Relaxed structures: In0.5625Al0.125Ga0.3125As/In0.6875Al0.3125P on InP(001)

Each layer is strained to the substrate's lattice, and an alloy is one quasirandom cell.

A superlattice of the two layers (Al8As24Ga9In31P24), relaxed in r2SCAN:
96
Lattice="8.3226 0 0 0 8.3226 0 0 0 34.5116" pbc="T T T"
Ga 0.02 4.179 0.675
Ga 4.147 4.175 0.712
In 0.019 8.308 0.776
Ga 4.141 8.301 0.754
As 6.251 4.164 2.02
As 2.078 4.247 2.087
As 2.195 8.225 2.234
As 6.127 8.321 2.167
In 2.115 2.12 3.619
Ga 2.122 6.192 3.616
In 6.197 2.128 3.659
In 6.208 6.195 3.667
As 0.125 6.237 5.045
As 0.016 2.076 5.138
As 4.04 6.124 5.166
As 4.132 2.186 5.258
In 0.072 4.179 6.66
Al 4.105 4.174 6.663
In 0.077 8.297 6.664
In 4.101 8.298 6.667
As 6.141 4.18 8.002
As 6.252 8.315 8.134
As 2.199 4.168 8.222
As 2.086 0.003 8.353
In 6.208 2.133 9.627
Al 2.112 6.205 9.639
In 6.206 6.2 9.632
Ga 2.115 2.13 9.651
As 0.097 6.113 11.024
As 0.104 2.209 11.055
As 4.059 6.235 11.13
As 4.056 2.093 11.159
In 0.052 8.307 12.448
Ga 0.06 4.181 12.53
Ga 4.111 4.183 12.516
Ga 4.1 8.306 12.489
As 6.147 0.002 13.816
As 6.232 4.165 13.804
As 2.103 4.253 13.972
As 2.166 8.232 13.985
In 2.119 2.075 15.444
In 6.194 2.076 15.387
Ga 2.126 6.252 15.435
In 6.203 6.251 15.391
As 0.09 6.258 16.815
As 8.304 2.067 16.907
As 4.077 6.338 16.941
As 4.172 1.981 17.034
In 0.018 4.184 18.403
In 4.147 4.181 18.433
Al 4.143 8.304 18.448
In 0.014 8.301 18.455
P 6.25 4.168 19.841
P 2.197 8.32 19.841
P 6.123 8.307 19.797
P 2.075 4.161 19.886
In 2.117 2.08 21.338
In 6.203 2.08 21.297
In 2.119 6.239 21.335
In 6.204 6.238 21.292
P 8.31 2.071 22.739
P 8.302 6.251 22.711
P 4.185 6.134 22.83
P 4.171 2.185 22.857
Al 4.18 4.178 24.198
In 8.294 4.178 24.191
In 4.185 8.306 24.185
In 8.293 8.307 24.185
P 2.189 4.264 25.529
P 6.123 4.162 25.623
P 2.077 8.22 25.588
P 6.239 0 25.684
In 2.116 2.086 26.893
Al 6.205 2.079 26.897
Al 2.113 6.241 26.887
Al 6.208 6.243 26.892
P 8.319 6.22 28.073
P 8.216 2.099 28.16
P 4.164 6.347 28.191
P 4.267 1.975 28.279
In 4.184 4.181 29.581
In 8.294 4.181 29.608
Al 4.183 8.305 29.607
In 8.297 8.301 29.571
P 2.175 0 30.926
P 2.093 4.158 31.005
P 6.144 8.311 30.986
P 6.223 4.167 31.071
In 2.114 2.066 32.444
In 2.116 6.253 32.437
In 6.205 2.064 32.498
In 6.208 6.255 32.491
P 0.021 2.151 33.904
P 0.013 6.173 33.876
P 4.135 2.065 34.009
P 4.149 6.251 33.98
